Relaxed structures: W3Cr on amorphous ZrO2

The learned potential PET-MAD made the oxide and the electrode by melting and quenching. DFT then relaxed the atoms toward forces of 0.1 eV/Å.

A periodic stack of oxide and electrode (Cr21O84W61Zr42), relaxed in r2SCAN:
208
Lattice="10.5 0 0 0 10.5 0 0 0 25.9355" pbc="T T T"
Zr 1.818 2.782 0.064
Zr 9.47 0.664 0.359
Zr 1.823 8.405 0.366
Zr 9.531 5.79 0.521
Zr 7.119 3.124 0.637
O 3.055 4.32 0.703
O 0.368 9.687 0.665
O 3.038 1.399 1.043
O 0.72 6.79 0.994
O 0.492 4.198 1.09
O 3.379 6.873 1.104
O 5.464 9.821 1.05
O 6.173 7.274 1.322
O 0.47 1.751 1.568
O 8.137 9.563 1.579
O 5.648 4.597 1.718
O 5.748 1.987 1.76
O 8.394 4.465 1.765
O 8.335 1.697 1.862
Zr 1.955 5.413 2.115
O 8.805 6.944 2.097
O 2.701 9.236 2.144
Zr 4.563 8.168 2.259
Zr 6.745 0.303 2.523
Zr 1.966 0.694 2.613
Zr 7.062 5.999 2.76
Zr 9.887 3.061 2.866
Zr 5.1 3.328 3.303
Zr 9.073 8.633 3.281
O 3.251 4.424 3.43
O 0.208 4.802 3.56
O 5.144 6.768 3.637
O 5.4 9.543 3.606
O 0.231 9.992 3.587
O 3.646 1.82 3.674
O 2.326 6.843 3.667
O 1.102 2.242 3.89
O 6.745 4.388 4.061
O 7.894 10.069 4.145
O 7.579 7.435 4.228
O 6.054 1.529 4.272
O 2.369 0.072 4.6
O 9.104 2.073 4.576
O 10.389 7.582 4.553
Zr 1.754 8.581 4.717
Zr 4.356 0.282 5.065
Zr 3.639 6.012 5.102
Zr 2.636 3.01 5.239
O 3.841 8.469 5.25
Zr 0.213 0.859 5.345
Zr 6.05 8.18 5.323
O 4.549 4.04 5.438
Zr 0.16 5.786 5.415
Zr 7.527 1.072 5.708
O 1.98 4.865 5.729
O 8.723 5.093 5.873
O 5.493 6.385 6.104
Zr 6.648 4.479 6.202
O 6.012 10.103 6.245
O 0.956 9.62 6.311
O 3.792 1.688 6.408
O 9.149 0.175 6.506
O 1.163 2.249 6.464
O 6.733 2.573 6.791
W 8.889 5.562 7.82
W 5.586 6.721 8.158
W 1.143 9.44 8.212
Cr 5.704 10.095 8.242
Cr 0.864 2.62 8.3
W 9.032 0.618 8.444
W 4.195 1.487 8.35
W 4.104 4.316 8.675
W 6.8 1.955 8.91
W 7.836 7.702 8.911
Cr 9.333 3.166 9.037
W 0.008 7.253 9.02
W 2.748 7.465 9.047
W 6.787 4.84 9.313
W 1.54 4.884 9.391
Cr 3.079 10.185 9.441
Cr 5.057 8.519 9.701
Cr 0.641 1.041 9.76
Cr 9.575 9.49 10.105
Cr 9.116 5.536 10.247
W 2.619 2.26 10.381
W 7.224 9.887 10.431
W 4.168 5.871 10.616
W 5.13 3.082 10.746
Cr 1.097 9.025 10.737
W 4.848 0.378 11.031
Cr 8.92 1.394 10.969
Cr 7.73 3.438 11.005
W 0.079 3.533 11.09
W 6.643 6.808 11.172
W 0.956 6.408 11.506
W 3.389 8.269 11.597
W 9.025 7.795 11.873
Cr 2.624 0.095 11.97
W 2.744 4.371 12.205
W 6.664 1.512 12.463
W 0.684 1.356 12.636
W 8.818 5.137 12.552
Cr 8.93 10.304 12.648
W 6.508 9.01 12.827
W 6.032 4.24 13.142
W 0.82 8.838 13.132
W 3.771 2.29 13.21
W 8.909 2.507 13.369
W 4.89 6.57 13.44
W 0.62 4.287 13.832
W 2.27 6.534 13.824
Cr 7.349 6.645 13.902
Cr 3.611 8.738 14.002
W 4.981 0.272 14.182
W 2.294 0.243 14.575
W 10.112 6.519 14.609
W 8.774 8.658 14.721
Cr 8.144 4.614 14.912
W 7.549 0.382 15.01
W 3.595 4.382 15.013
W 10.207 0.364 15.074
W 6.306 2.723 15.354
W 5.939 8.324 15.402
W 1.145 2.524 15.624
W 1.26 8.457 15.622
Cr 8.902 2.647 15.799
W 5.788 5.51 15.927
Cr 3.663 6.959 15.967
W 3.78 1.927 16.078
W 1.656 5.611 16.533
W 8.034 6.687 16.547
W 3.831 9.518 16.548
Cr 9.968 4.57 16.666
Cr 5.685 0.534 16.867
W 1.674 0.387 17.375
W 9.701 9.682 17.411
W 7.116 9.15 17.518
W 7.69 4.161 17.608
Cr 4.908 7.41 17.719
W 2.265 3.437 17.831
W 4.872 3.904 17.763
W 10.238 7.117 17.803
W 10.063 1.841 17.857
W 7.52 1.432 17.995
W 2.051 8.219 18.009
W 3.835 1.05 18.634
O 6.309 8.247 19.068
O 3.6 7.474 19.267
Zr 10.291 4.542 19.439
O 8.151 4.402 19.682
O 4.723 4.939 19.701
O 10.186 6.571 19.724
O 9.995 2.347 19.835
O 1.715 3.81 19.812
O 7.384 1.501 19.921
Zr 2.877 5.629 19.949
O 4.756 10.235 20.109
Zr 1.451 1.561 20.209
Zr 6.511 5.314 20.602
O 3.442 1.95 20.71
Zr 3.121 9.069 20.654
Zr 10.493 8.343 20.773
Zr 5.499 1.458 21.001
Zr 6.599 8.738 21.015
O 7.584 6.906 21.101
O 1.199 10.112 21.055
Zr 8.502 2.844 21.197
O 8.735 9.288 21.157
O 6.47 3.361 21.367
O 1.874 7.358 21.396
O 10.181 4.101 21.762
O 4.789 8.046 21.796
O 6.628 0.08 22.033
O 2.643 4.983 21.957
O 1.341 1.974 22.398
O 9.987 7 22.429
O 6.258 5.577 22.649
O 3.185 9.913 22.579
O 9.047 1.595 22.694
O 4.841 2.256 22.79
Zr 3.01 3.14 22.815
Zr 8.491 10.132 23.026
O 8.158 4.021 23.122
Zr 1.179 6.023 23.069
Zr 8.207 6.367 23.283
O 7.39 8.318 23.368
Zr 1.534 0.223 23.457
Zr 6.11 3.705 23.538
O 10.423 9.62 23.45
Zr 4.044 8.388 23.695
Zr 10.009 3.211 23.757
O 1.487 3.972 24.159
O 4.263 4.43 24.196
O 2.235 7.242 24.312
O 9.945 5.375 24.416
O 3.013 1.798 24.504
O 5.361 9.773 24.458
O 0.429 1.506 24.897
O 5.209 7.237 24.913
O 5.995 2.132 25.119
O 2.832 9.693 25.08
O 8.091 10.28 25.064
O 6.64 4.72 25.327
O 8.244 7.03 25.335
O 8.807 2.689 25.463
Zr 4.554 0.775 25.559
Zr 6.848 8.575 25.561
Zr 4.724 5.474 25.888

A periodic stack of oxide and electrode (Cr21O84W61Zr42), relaxed in r2SCAN:
208
Lattice="10.5 0 0 0 10.5 0 0 0 26.1926" pbc="T T T"
O 10.095 8.213 0.036
Zr 3.657 10.377 0.344
Zr 7.74 1.633 0.397
Zr 3.32 3.191 0.436
O 0.574 4.902 0.48
Zr 6.112 8.283 0.748
O 7.167 10.116 0.949
O 1.525 2.388 1.044
O 7.077 3.693 0.963
O 5.335 6.324 1.121
Zr 10.126 6.417 1.106
O 9.448 2.621 1.272
O 1.839 10.058 1.302
O 4.278 8.687 1.517
O 4.308 1.46 1.624
O 1.579 7.236 1.825
O 10.025 0.004 1.883
O 3.409 4.667 1.909
Zr 3.563 6.881 2.319
O 7.458 7.838 2.258
O 8.81 5.401 2.373
O 7.368 1.555 2.53
Zr 0.466 1.841 2.654
Zr 8.227 9.728 2.654
Zr 7.993 3.522 2.822
Zr 1.089 8.991 2.93
O 9.78 7.984 3.086
Zr 5.399 1.171 3.412
O 2.963 8.459 3.685
O 6.321 9.881 3.675
O 2.116 2.796 3.755
O 5.491 3.226 3.77
O 9.728 2.982 3.877
Zr 3.552 4.249 3.893
O 4.692 6.13 3.928
Zr 8.404 6.641 3.945
O 1.075 0.365 4.098
O 2.16 5.635 4.26
O 8.822 10.471 4.496
O 3.849 0.54 4.685
O 7.7 4.447 4.677
O 7.077 7.652 5.048
O 9.793 5.916 5.203
O 0.92 8.547 5.267
O 6.449 1.347 5.385
Zr 2.378 1.796 5.538
Zr 3.15 9.244 5.545
Zr 7.016 9.898 5.647
Zr 5.317 6.904 5.72
Zr 9.572 3.819 5.841
Zr 1.213 6.505 5.783
O 3.945 3.292 5.902
Zr 6.152 3.311 5.901
Zr 10.373 10.298 5.935
O 0.339 2.048 6.128
O 3.251 7.201 6.154
O 5.147 9.016 6.225
O 8.753 9.105 6.423
O 5.897 5.261 6.573
O 1.997 10.492 6.643
O 0.844 4.577 6.695
O 7.961 3.171 7.085
W 3.651 2.943 7.968
W 1.08 2.91 8.072
Cr 3.179 7.023 8.076
W 8.578 9.022 8.348
Cr 1.061 5.55 8.415
W 5.314 8.822 8.371
W 5.271 5.382 8.566
Cr 1.367 8.559 8.564
W 2.344 0.5 8.726
W 9.061 2.481 8.889
W 6.513 2.966 8.956
W 10.304 0.18 9.202
W 8.174 5.132 9.183
W 4.839 0.847 9.324
W 2.876 4.674 9.735
W 10.058 7.415 9.673
W 7.07 7.456 9.717
Cr 3.373 9.003 9.765
W 7.405 0.344 9.87
W 10.403 4.314 10.263
Cr 4.589 7.016 10.382
W 1.969 6.98 10.59
W 1.499 2.219 10.718
W 4.584 3.003 10.819
Cr 6.087 5.115 10.919
Cr 5.587 9.478 11.006
W 8.802 9.059 11.344
W 1.099 9.758 11.299
W 7.709 3.221 11.371
W 9.575 1.335 11.614
W 8.796 6.09 11.685
W 3.377 0.378 11.812
Cr 5.566 1.282 12.325
W 6.396 7.497 12.316
W 1.376 5.157 12.384
W 3.496 8.071 12.439
W 4.068 5.43 12.503
Cr 2.829 3.199 12.731
W 0.378 7.751 12.764
W 7.45 0.082 12.911
W 10.036 3.466 13.17
Cr 1.254 1.426 13.306
W 5.741 3.547 13.369
W 7.699 5.138 13.757
W 10.003 10.301 13.819
W 5.152 9.522 13.856
W 8.217 8.123 14.095
W 2.19 9.445 14.135
W 7.954 2.298 14.247
W 3.626 1.506 14.319
W 10.123 5.923 14.389
W 5.55 6.55 14.594
W 2.205 6.594 14.764
W 1.568 3.664 15.095
W 4.119 4.19 15.37
W 10.425 8.361 15.634
W 5.877 1.641 15.666
Cr 3.926 7.994 15.753
W 9.921 1.661 15.874
W 1.674 0.601 16.03
Cr 6.578 4.263 15.993
W 9.19 4.182 16.081
Cr 6.133 8.826 16.108
Cr 3.942 10.212 16.165
W 8.018 6.747 16.275
W 8.324 9.948 16.613
W 0.44 5.822 16.943
Cr 3.505 2.275 16.95
Cr 5.431 6.209 17.142
Cr 1.846 8.486 17.115
W 3.059 5.711 17.25
W 1.165 2.853 17.497
W 7.923 2.23 17.567
Cr 5.274 3.472 17.775
W 5.798 0.379 17.871
Cr 7.496 4.97 18.023
Cr 4.157 8.379 17.994
W 0.112 10.039 17.992
W 6.785 8.076 18.346
W 9.515 7.65 18.358
W 3.093 0.224 18.499
O 2.464 5.27 19.189
Cr 5.688 5.464 19.232
O 1.054 3.073 19.548
O 8.509 1.87 19.583
Zr 0.28 5.083 19.709
O 4.979 3.619 19.773
Zr 7.998 10.233 19.831
O 3.612 9.098 19.855
O 10.489 0.216 19.971
O 6.168 0.91 20.015
O 9.568 6.644 20.109
Zr 2.793 7.151 20.11
O 3.323 1.292 20.222
Zr 6.959 3.119 20.293
O 6.476 8.748 20.276
Zr 3.004 3.399 20.484
O 4.437 6.254 20.723
Zr 10.322 2.115 20.904
Zr 7.703 7.095 20.95
O 9.29 3.833 21.171
O 6.781 5.073 21.205
Zr 4.724 10.443 21.186
O 8.808 8.903 21.336
O 1.661 5.17 21.375
O 1.527 7.954 21.541
Zr 0.181 9.483 21.649
O 1.59 2.589 22.056
O 9.643 0.899 22.365
O 1.945 10.329 22.429
O 7.148 2.567 22.513
O 3.988 3.953 22.504
Zr 5.106 5.709 22.532
O 6.337 7.286 22.528
O 6.505 10.398 22.534
O 4.311 1.38 22.708
O 4.19 8.999 22.701
O 8.771 6.28 22.806
Zr 8.485 4.265 23.115
Zr 1.821 5.05 23.396
Zr 2.347 1.392 23.548
O 3.454 6.504 23.519
Zr 2.319 8.341 23.477
Zr 8.061 0.718 23.62
Zr 5.988 8.808 23.748
O 0.143 9.093 23.747
O 10.443 4.272 23.783
Zr 5.359 2.69 23.866
O 6.507 4.697 23.896
O 0.956 6.756 24.087
O 8.04 9.107 24.082
Zr 9.334 7.486 24.33
O 8.644 2.916 24.804
O 0.813 1.389 24.873
O 6.528 1.446 24.945
O 2.205 3.665 24.905
O 2.344 9.669 25.054
O 3.716 1.578 25.232
O 6.438 7.261 25.215
O 9.033 0.484 25.504
O 4.893 3.951 25.548
O 5.127 9.507 25.465
Zr 0.09 3.235 25.633
O 8.686 6.009 25.749
Zr 0.346 10.085 25.883
Zr 6.492 5.261 25.977

A periodic stack of oxide and electrode (Cr21O84W61Zr42), relaxed in r2SCAN:
208
Lattice="10.5 0 0 0 10.5 0 0 0 26.5738" pbc="T T T"
O 0.173 0.451 0.073
Zr 7.359 2.451 0.088
Zr 1.732 6.067 0.176
Zr 3.836 8.375 0.324
O 5.482 1.613 0.611
O 5.866 4.041 0.769
O 4.758 6.643 0.796
O 7.885 0.46 0.855
O 0.442 3.384 1.144
O 2.856 1.457 1.306
O 6.667 8.614 1.276
O 7.982 6.322 1.417
Zr 9.238 4.749 1.487
Zr 4.225 3.104 1.59
O 2.805 4.757 1.561
O 9.351 8.844 1.713
O 0.348 6.052 1.774
Zr 5.893 10.471 1.803
Zr 9.754 0.312 1.937
O 2.595 7.356 1.941
O 8.231 2.907 2.014
O 4.064 9.624 1.989
O 1.105 10.019 2.501
Zr 0.734 7.986 2.836
O 4.879 1.706 3.043
Zr 1.36 4.175 3.038
Zr 4.026 6.21 3.003
Zr 7.624 7.874 2.982
Zr 2.936 0.533 3.219
O 7.171 9.941 3.334
O 2.322 2.568 3.449
O 4.563 4.275 3.374
O 6.07 6.604 3.351
O 9.852 4.305 3.503
O 9.685 1.139 3.761
O 9.449 7.56 4.012
Zr 8.528 2.895 4.181
O 2.075 5.663 4.151
O 1.714 8.31 4.447
O 7.064 4.293 4.564
O 4.556 10.209 4.595
Zr 5.361 3.058 4.847
O 1.931 0.537 5.013
O 6.907 1.69 4.961
O 4.2 6.727 5.015
O 7.031 8.124 5.163
Zr 6.515 10.167 5.312
Zr 6.167 6.1 5.474
Zr 0.045 0.68 5.791
Zr 2.238 6.936 5.823
O 9.658 2.567 5.915
O 8.827 9.967 6.016
O 4.089 2.102 6.141
Zr 8.977 7.815 6.138
Zr 3.452 0.071 6.372
O 5.373 4.495 6.455
O 0.446 7.82 6.679
O 7.805 6.244 6.755
O 3.175 8.543 6.855
O 5.464 10.17 7.042
W 9.566 2.604 7.904
W 3.807 2.666 8.013
Cr 9.064 10.082 7.997
W 1.608 9.383 8.114
Cr 3.625 7.47 8.368
W 2.467 4.957 8.525
W 5.023 4.95 8.554
Cr 10.068 8.182 8.551
W 7.903 6.347 8.817
W 5.338 10.314 8.999
W 10.271 4.946 9.067
Cr 0.097 0.773 9.158
Cr 1.347 2.82 9.225
W 7.694 3.771 9.258
Cr 2.777 1.014 9.366
W 7.789 1.044 9.522
Cr 7.841 8.794 9.456
W 1.598 7.079 9.579
W 5.657 7.465 9.699
W 5.527 2.32 10.001
W 3.534 9.037 10.461
Cr 3.626 6.148 10.673
W 0.928 9.496 10.738
W 9.761 2.603 10.781
W 3.328 3.517 10.753
W 9.84 7.274 10.934
W 5.99 4.99 11.102
Cr 8.692 4.927 11.337
W 1.017 4.766 11.41
W 8.925 10.119 11.43
W 6.261 9.857 11.533
W 7.456 7.313 11.704
W 4.229 0.968 11.872
W 1.221 1.274 11.899
W 7.495 2.636 11.994
W 1.933 7.302 12.298
W 4.882 7.813 12.535
Cr 5.267 3.061 12.86
W 3.942 5.392 12.956
W 2.597 9.912 13.185
W 2.526 3.024 13.27
W 9.61 6.261 13.431
W 0.09 9.082 13.376
Cr 6.584 0.795 13.46
W 9.86 3.436 13.486
W 7.081 5.139 13.662
W 9.178 0.871 13.795
W 7.768 8.72 13.979
W 1.46 5.331 14.112
W 5.172 9.578 14.646
Cr 1.052 1.033 14.686
W 2.864 7.702 14.798
W 4.053 1.668 14.87
W 7.149 2.848 14.946
Cr 4.56 4.205 14.931
W 5.528 6.843 15.031
Cr 9.28 4.458 15.535
W 7.469 0.336 15.837
W 1.549 3.443 15.848
Cr 8.465 6.94 15.854
W 9.946 9.154 15.927
W 2.556 10.079 15.992
W 0.668 6.399 16.298
W 9.841 1.854 16.377
Cr 3.52 5.776 16.418
W 6.673 5.127 16.647
Cr 6.956 8.278 16.703
W 5.146 0.851 17.013
Cr 4.523 8.438 16.995
W 4.5 3.518 17.242
W 2.443 1.723 17.549
W 7.793 2.92 17.588
W 2.096 8.141 17.647
W 9.441 5.082 17.772
Cr 5.065 6.498 17.928
W 8.493 9.815 18.006
W 1.952 4.658 18.184
W 0.57 10.482 18.334
Cr 0.349 2.792 18.466
Cr 7.867 7.151 18.556
W 10.179 7.509 18.597
W 3.561 10.027 18.703
O 7.493 2.608 19.54
Zr 5.946 1.293 19.634
O 7.473 10.309 19.683
O 4.943 6.394 19.797
O 2.368 4.923 20.158
O 10.347 2.894 20.286
Zr 4.348 4.532 20.319
O 0.439 7.144 20.439
O 7.312 7.677 20.401
O 0.061 10.166 20.448
O 4.433 2.514 20.534
O 4.691 10.266 20.494
Zr 5.199 8.208 20.589
Zr 1.733 8.771 20.675
O 8.908 5.193 20.883
Zr 0.465 4.903 20.997
Zr 8.611 9.46 21.133
Zr 8.344 3.222 21.248
O 6.424 4.629 21.523
O 3.397 7.866 21.592
O 2.238 0.045 21.754
O 8.846 1.156 21.793
Zr 0.532 1.383 21.765
Zr 3.863 1.188 22.034
Zr 7.608 6.37 22.037
O 6.227 1.825 22.093
O 2.149 2.58 22.189
O 9.104 7.849 22.412
O 10.182 3.466 22.542
O 7.123 9.752 22.492
O 3.932 4.936 22.604
O 5.824 7.407 22.574
O 1.27 5.626 22.857
O 7.835 3.286 23.259
Zr 5.771 3.727 23.304
Zr 3.193 6.838 23.347
O 0.103 0.326 23.494
Zr 7.602 1.098 23.509
O 4.73 0.024 23.598
O 4.097 2.52 23.65
O 8.74 5.658 23.626
O 1.47 8.174 23.556
Zr 2.514 3.815 23.9
Zr 10.287 6.963 23.91
Zr 5.907 8.876 24.101
Zr 9.473 3.857 24.488
O 5.99 5.101 24.675
O 4.181 7.876 24.741
O 6.235 2.163 24.848
O 0.886 3.11 24.865
Zr 0.938 9.745 24.88
O 7.422 10.113 24.942
O 2.752 5.55 25.034
O 8.784 2.053 25.21
O 2.459 0.505 25.262
O 9.816 8.448 25.277
Zr 4.42 1.186 25.373
O 7.011 7.591 25.413
O 0.059 5.663 25.57
O 3.316 2.97 25.953
O 5.069 9.845 26.149
O 1.913 8.063 26.241
O 8.234 4.346 26.26
Zr 8.149 8.966 26.4
Zr 1.467 2.044 26.535
Zr 6.447 5.806 26.485

A periodic stack of oxide and electrode (Cr21O84W61Zr42), relaxed in r2SCAN:
208
Lattice="10.5 0 0 0 10.5 0 0 0 26.2477" pbc="T T T"
Zr 8.783 8.586 0.263
O 2.484 0.066 0.398
Zr 9.788 3.677 0.424
Zr 3.574 6.955 0.447
Zr 6.828 5.337 0.486
O 4.816 8.652 0.454
O 8.427 1.991 0.592
O 1.068 2.415 0.583
Zr 6.34 1.977 1.02
O 1.812 7.812 0.976
O 10.422 10.075 1.016
O 7.303 7.393 1.22
O 0.675 4.806 1.265
O 5.069 5.921 1.381
O 3.116 3.736 1.621
O 9.777 7.479 1.702
O 7.826 9.847 1.663
O 5.157 0.474 1.815
O 6.163 3.803 1.924
O 8.413 4.979 1.853
Zr 1.817 9.5 2.089
Zr 5.97 8.958 2.197
Zr 9.3 0.818 2.299
Zr 0.92 6.378 2.446
O 9.813 2.845 2.575
Zr 1.543 2.939 2.647
O 3.049 6.398 2.641
O 1.145 0.848 3.032
O 7.378 1.677 3.001
Zr 4.394 4.654 2.957
O 3.75 9.171 3.051
Zr 8.322 6.89 3.159
Zr 7.822 3.696 3.389
O 6.23 7.464 3.605
O 1.359 8.309 3.693
O 3.591 2.59 3.803
O 1.488 4.529 3.807
Zr 4.278 0.59 4.013
O 10.151 6.314 3.987
O 6.132 9.954 4.075
O 9.3 0.263 4.206
O 5.915 3.94 4.359
O 7.913 5.379 4.448
Zr 3.148 7.317 4.579
O 4.011 5.464 4.816
O 8.489 8.083 4.841
Zr 7.508 0.963 5.087
O 2.763 0.235 5.226
Zr 0.772 0.471 5.191
O 8.309 2.883 5.348
O 5.417 1.469 5.439
O 0.444 2.482 5.489
Zr 6.455 8.288 5.546
Zr 4.619 3.332 5.781
Zr 1.019 4.45 5.835
O 1.649 6.579 5.753
Zr 10.213 7.405 5.812
O 4.388 8.221 5.951
O 0.272 9.295 6.223
O 7.105 9.991 6.407
O 2.715 3.594 6.456
Zr 7.701 4.678 6.457
O 9.728 5.394 6.468
O 6.89 6.596 6.632
O 6.249 3.388 7.107
W 9.785 2.083 7.202
Cr 3.93 8.36 7.824
W 9.956 10.02 7.905
W 7.486 0.343 8.169
W 2.882 3.928 8.399
W 3.704 0.553 8.526
W 7.462 7.133 8.525
W 9.854 5.316 8.551
W 4.872 6.144 8.816
W 1.985 6.302 8.844
W 5.262 3.273 8.862
Cr 9.956 7.71 8.936
W 7.822 2.801 8.997
W 1.73 8.996 8.981
Cr 1.22 1.075 9.076
Cr 0.575 3.253 9.079
Cr 5.347 8.804 9.197
Cr 9.535 1.327 9.794
Cr 7.058 5.082 9.841
W 7.973 9.313 10.036
W 5.718 0.84 10.087
W 3.117 2.333 10.628
W 3.629 7.483 10.839
W 3.235 10.062 10.815
W 9.071 6.644 10.898
W 9.096 3.927 11.015
W 1.375 4.926 10.987
W 4.299 4.95 11.044
W 0.143 9.963 10.965
W 6.389 7.031 11.184
W 1.005 7.516 11.399
W 7.969 1.013 11.592
W 6.092 3.072 11.584
W 0.447 2.313 11.74
W 5.825 9.296 12.052
W 8.821 8.764 12.497
Cr 7.04 5.077 12.552
W 4.594 0.946 12.949
W 3.337 3.458 13.041
W 1.967 0.641 13.069
Cr 3.338 8.688 13.081
W 2.38 5.999 13.317
Cr 4.811 6.708 13.379
W 9.822 0.518 13.539
W 8.596 3.046 13.483
Cr 0.439 4.429 13.465
W 9.188 6.088 13.601
W 0.978 8.637 13.861
W 7.212 0.086 14.057
W 7.078 7.619 14.099
Cr 5.94 2.599 14.267
Cr 0.687 2.532 14.512
Cr 5.159 9.023 14.739
W 4.398 4.641 15.147
W 6.993 4.736 15.147
Cr 3.126 9.902 15.083
W 3.008 2.021 15.236
Cr 9.38 8.924 15.213
Cr 0.745 0.351 15.531
W 3.212 7.258 15.484
W 0.418 6.582 15.567
W 9.562 4.078 15.829
W 8.448 1.508 15.866
W 5.277 0.894 16.054
Cr 5.666 7.014 16.219
W 2.034 4.528 16.292
W 8.252 6.625 16.369
W 7.347 9.349 16.479
Cr 1.323 8.86 16.671
Cr 0.743 2.378 17.019
W 6.31 3.135 17.114
W 2.478 0.444 17.33
W 4.269 8.875 17.325
W 10.021 0.194 17.705
W 4.354 5.578 17.718
W 3.682 2.842 17.756
W 1.956 6.833 17.857
W 9.836 7.979 17.893
Cr 7.792 4.863 18.01
W 10.223 5.247 18.054
W 7.051 0.885 18.163
W 8.927 2.565 18.416
O 4.585 9.575 19.395
O 9.97 9.411 19.454
O 3.252 2.632 19.733
O 0.354 4.396 19.841
Zr 2.397 4.547 19.754
O 7.376 5.205 19.777
O 4.315 5.637 19.885
Zr 3.199 0.592 20.05
O 1.98 6.702 19.997
O 7.361 0.311 20.141
O 5.932 7.601 20.139
Zr 3.761 7.724 20.059
O 8.581 2.607 20.451
Zr 0.471 7.923 20.739
Zr 9.566 0.553 20.818
Zr 9.097 4.808 20.787
O 2.233 9.349 20.95
Zr 6.063 9.43 20.956
Zr 6.041 5.801 21.093
O 5.042 0.806 21.277
Zr 6.621 2.095 21.352
O 0.672 1.531 21.536
O 5.629 3.796 21.542
O 9.777 6.56 21.734
O 2.245 4.327 21.973
O 4.466 8.572 22.018
O 10.048 9.338 21.969
O 7.033 8.398 22.47
O 8.179 0.562 22.642
O 9.697 3.934 22.551
O 7.52 5.417 22.626
O 1.811 7.242 22.584
O 4.838 6.092 22.8
Zr 0.973 3.036 22.866
Zr 2.695 8.976 23.088
O 6.882 2.576 23.291
Zr 8.707 9.076 23.434
Zr 2.818 5.689 23.587
Zr 5.918 4.348 23.762
Zr 9.608 5.698 23.762
Zr 5.589 7.92 23.989
O 3.991 3.932 24.1
O 1.367 9.977 24.125
O 0.915 4.876 24.2
O 4.446 9.789 24.155
O 1.987 2.086 24.412
O 3.496 7.514 24.545
Zr 8.014 1.564 24.617
O 9.596 7.617 24.595
O 9.922 2.379 24.789
O 5.991 6.128 25.044
O 7.222 8.619 25.002
O 9.205 10.32 25.044
Zr 0.707 0.704 25.484
O 8.796 5.055 25.5
O 6.455 0.733 25.612
O 6.648 3.564 25.628
O 2.872 5.387 25.724
Zr 2.897 3.324 25.826
Zr 4.395 0.083 25.95
O 4.413 2.129 26.224
